Relaxed structures from a DFT study of TiCl4 adsorbed on Ge(100)-(2×1), with one H on each dimer atom

They can include metastable forms and reference structures, such as a clean host or a free molecule. Learned potentials proposed many of the starting structures, and made any amorphous part.

A slab (Cl4Ge56H24Ti), relaxed in r2SCAN+rVV10 with the first 32 atoms held:
85
Lattice="11.3135 0 0 0 11.3135 0 0 0 32" pbc="T T F"
H 3.677 0.849 5.007
H 9.331 0.846 5
H 4.808 1.98 5.007
H 10.467 1.982 5
H 0.846 3.674 5
H 6.505 3.677 5.007
H 1.982 4.811 5
H 7.637 4.808 5.007
H 3.674 6.503 5
H 9.334 6.505 5.007
H 4.811 7.639 5
H 10.465 7.637 5.007
H 0.849 9.334 5.007
H 6.503 9.331 5
H 1.98 10.465 5.007
H 7.639 10.467 5
Ge 2.828 0 5.937
Ge 8.485 0 5.937
Ge 0 2.828 5.937
Ge 5.657 2.828 5.937
Ge 2.828 5.657 5.937
Ge 8.485 5.657 5.937
Ge 0 8.485 5.937
Ge 5.657 8.485 5.937
Ge 1.414 1.414 7.352
Ge 7.071 1.414 7.352
Ge 4.243 4.243 7.352
Ge 9.899 4.243 7.352
Ge 1.414 7.071 7.352
Ge 7.071 7.071 7.352
Ge 4.243 9.899 7.352
Ge 9.899 9.899 7.352
Ge 11.292 0.023 8.757
Ge 8.508 2.807 8.757
Ge 2.805 2.852 8.759
Ge 0.023 5.634 8.759
Ge 5.633 5.678 8.757
Ge 2.85 8.462 8.757
Ge 8.464 8.506 8.758
Ge 5.678 11.292 8.758
Ge 4.241 1.416 10.085
Ge 7.071 4.242 10.081
Ge 9.901 7.07 10.085
Ge 1.414 9.899 10.081
Ge 9.906 1.421 10.252
Ge 1.414 4.242 10.259
Ge 4.235 7.064 10.252
Ge 7.071 9.899 10.251
Ge 2.825 0 11.444
Ge 5.656 2.831 11.444
Ge 8.485 5.654 11.444
Ge 0.003 8.485 11.444
Ge 8.491 0.006 11.7
Ge 0.004 2.832 11.726
Ge 2.825 5.653 11.726
Ge 5.65 8.479 11.7
Ge 1.498 1.329 13.015
Ge 6.999 1.497 12.989
Ge 4.328 4.158 13.015
Ge 9.813 4.327 13.014
Ge 7.142 6.988 12.989
Ge 1.33 7.157 13.014
Ge 9.982 9.828 12.989
Ge 4.159 9.971 12.989
Ge 5.153 0.503 14.239
Ge 3.395 2.261 14.246
Ge 10.746 6.224 14.245
Ge 8.988 7.982 14.239
Ge 7.948 3.357 14.265
Ge 6.193 5.128 14.265
Ge 2.299 9.022 14.265
Ge 0.529 10.777 14.265
H 5.524 0.133 15.685
H 3.068 2.588 15.713
H 8.305 2.974 15.71
H 5.837 5.511 15.71
H 11.074 5.896 15.712
H 8.618 8.352 15.685
H 2.682 8.666 15.71
H 0.146 11.134 15.71
Cl 0.11 2.944 16.209
Cl 2.713 5.547 16.206
Ti 1.402 4.256 17.389
Cl 2.632 3.028 18.694
Cl 0.165 5.495 18.678

A slab (Cl4Ge56H24Ti), relaxed in r2SCAN+rVV10 with the first 32 atoms held:
85
Lattice="11.3135 0 0 0 11.3135 0 0 0 32" pbc="T T F"
H 3.677 0.849 5.007
H 9.331 0.846 5
H 4.808 1.98 5.007
H 10.467 1.982 5
H 0.846 3.674 5
H 6.505 3.677 5.007
H 1.982 4.811 5
H 7.637 4.808 5.007
H 3.674 6.503 5
H 9.334 6.505 5.007
H 4.811 7.639 5
H 10.465 7.637 5.007
H 0.849 9.334 5.007
H 6.503 9.331 5
H 1.98 10.465 5.007
H 7.639 10.467 5
Ge 2.828 0 5.937
Ge 8.485 0 5.937
Ge 0 2.828 5.937
Ge 5.657 2.828 5.937
Ge 2.828 5.657 5.937
Ge 8.485 5.657 5.937
Ge 0 8.485 5.937
Ge 5.657 8.485 5.937
Ge 1.414 1.414 7.352
Ge 7.071 1.414 7.352
Ge 4.243 4.243 7.352
Ge 9.899 4.243 7.352
Ge 1.414 7.071 7.352
Ge 7.071 7.071 7.352
Ge 4.243 9.899 7.352
Ge 9.899 9.899 7.352
Ge 11.29 0.023 8.759
Ge 2.805 2.85 8.757
Ge 8.508 2.805 8.759
Ge 0.021 5.633 8.757
Ge 5.636 5.678 8.758
Ge 2.85 8.464 8.758
Ge 8.464 8.508 8.757
Ge 5.68 11.292 8.757
Ge 4.243 1.415 10.081
Ge 7.073 4.241 10.085
Ge 9.9 7.071 10.081
Ge 1.413 9.901 10.085
Ge 9.9 1.415 10.259
Ge 1.407 4.236 10.252
Ge 4.243 7.071 10.251
Ge 7.078 9.907 10.252
Ge 2.829 0.003 11.444
Ge 5.658 2.826 11.444
Ge 8.488 5.657 11.444
Ge 11.311 8.485 11.444
Ge 8.489 0.004 11.726
Ge 11.31 2.825 11.726
Ge 2.822 5.65 11.7
Ge 5.663 8.492 11.7
Ge 1.501 1.331 13.014
Ge 6.987 1.499 13.015
Ge 4.315 4.159 12.989
Ge 9.815 4.329 13.015
Ge 7.154 7 12.989
Ge 1.331 7.142 12.989
Ge 9.984 9.814 13.014
Ge 4.172 9.983 12.989
Ge 7.919 3.396 14.247
Ge 6.161 5.153 14.239
Ge 2.326 8.989 14.239
Ge 0.568 10.747 14.244
Ge 5.122 0.528 14.264
Ge 3.367 2.299 14.265
Ge 10.785 6.194 14.265
Ge 9.014 7.949 14.264
H 5.479 0.145 15.709
H 3.012 2.681 15.71
H 8.246 3.069 15.714
H 5.79 5.524 15.685
H 11.167 5.838 15.71
H 8.631 8.306 15.709
H 2.696 8.619 15.685
H 0.241 11.075 15.711
Cl 8.612 0.117 16.233
Cl 11.215 2.72 16.183
Ti 9.939 1.416 17.389
Cl 11.194 0.19 18.673
Cl 8.726 2.658 18.698

A slab (Cl4Ge56H24Ti), relaxed in r2SCAN+rVV10 with the first 32 atoms held:
85
Lattice="11.3135 0 0 0 11.3135 0 0 0 32" pbc="T T F"
H 3.677 0.849 5.007
H 9.331 0.846 5
H 4.808 1.98 5.007
H 10.467 1.982 5
H 0.846 3.674 5
H 6.505 3.677 5.007
H 1.982 4.811 5
H 7.637 4.808 5.007
H 3.674 6.503 5
H 9.334 6.505 5.007
H 4.811 7.639 5
H 10.465 7.637 5.007
H 0.849 9.334 5.007
H 6.503 9.331 5
H 1.98 10.465 5.007
H 7.639 10.467 5
Ge 2.828 0 5.937
Ge 8.485 0 5.937
Ge 0 2.828 5.937
Ge 5.657 2.828 5.937
Ge 2.828 5.657 5.937
Ge 8.485 5.657 5.937
Ge 0 8.485 5.937
Ge 5.657 8.485 5.937
Ge 1.414 1.414 7.352
Ge 7.071 1.414 7.352
Ge 4.243 4.243 7.352
Ge 9.899 4.243 7.352
Ge 1.414 7.071 7.352
Ge 7.071 7.071 7.352
Ge 4.243 9.899 7.352
Ge 9.899 9.899 7.352
Ge 11.292 0.022 8.758
Ge 2.806 2.85 8.758
Ge 8.508 2.808 8.758
Ge 0.02 5.635 8.757
Ge 5.636 5.68 8.759
Ge 2.853 8.463 8.757
Ge 8.461 8.507 8.759
Ge 5.679 11.289 8.756
Ge 4.241 1.408 10.08
Ge 7.073 4.246 10.086
Ge 9.897 7.07 10.084
Ge 1.419 9.9 10.082
Ge 9.899 1.416 10.253
Ge 1.411 4.243 10.251
Ge 4.246 7.074 10.256
Ge 7.067 9.897 10.255
Ge 5.658 2.821 11.434
Ge 0.005 8.483 11.436
Ge 8.484 5.661 11.454
Ge 2.831 11.311 11.451
Ge 8.483 -0.001 11.708
Ge -0.001 2.83 11.714
Ge 2.825 5.66 11.705
Ge 5.655 8.488 11.726
Ge 1.496 1.333 13.002
Ge 6.986 1.493 12.998
Ge 4.316 4.152 12.979
Ge 9.819 4.327 13.008
Ge 7.157 6.998 13.022
Ge 1.332 7.154 12.999
Ge 9.985 9.817 12.984
Ge 4.158 9.982 13.021
Ge 6.186 5.105 14.227
Ge 5.124 0.541 14.268
Ge 3.357 2.303 14.259
Ge 7.957 3.35 14.26
Ge 10.788 6.189 14.265
Ge 9.037 7.963 14.262
Ge 2.283 9.018 14.267
Ge 0.523 10.785 14.254
H 5.505 0.187 15.715
H 2.984 2.694 15.699
H 8.318 2.977 15.707
H 5.76 5.445 15.669
H 11.169 5.817 15.708
H 8.703 8.383 15.7
H 2.629 8.638 15.715
H 0.136 11.16 15.695
Cl 5.667 8.393 16.325
Cl 8.023 5.92 17.541
Ti 6.129 6.947 17.896
Cl 4.475 5.572 18.241
Cl 6.381 8.095 19.721
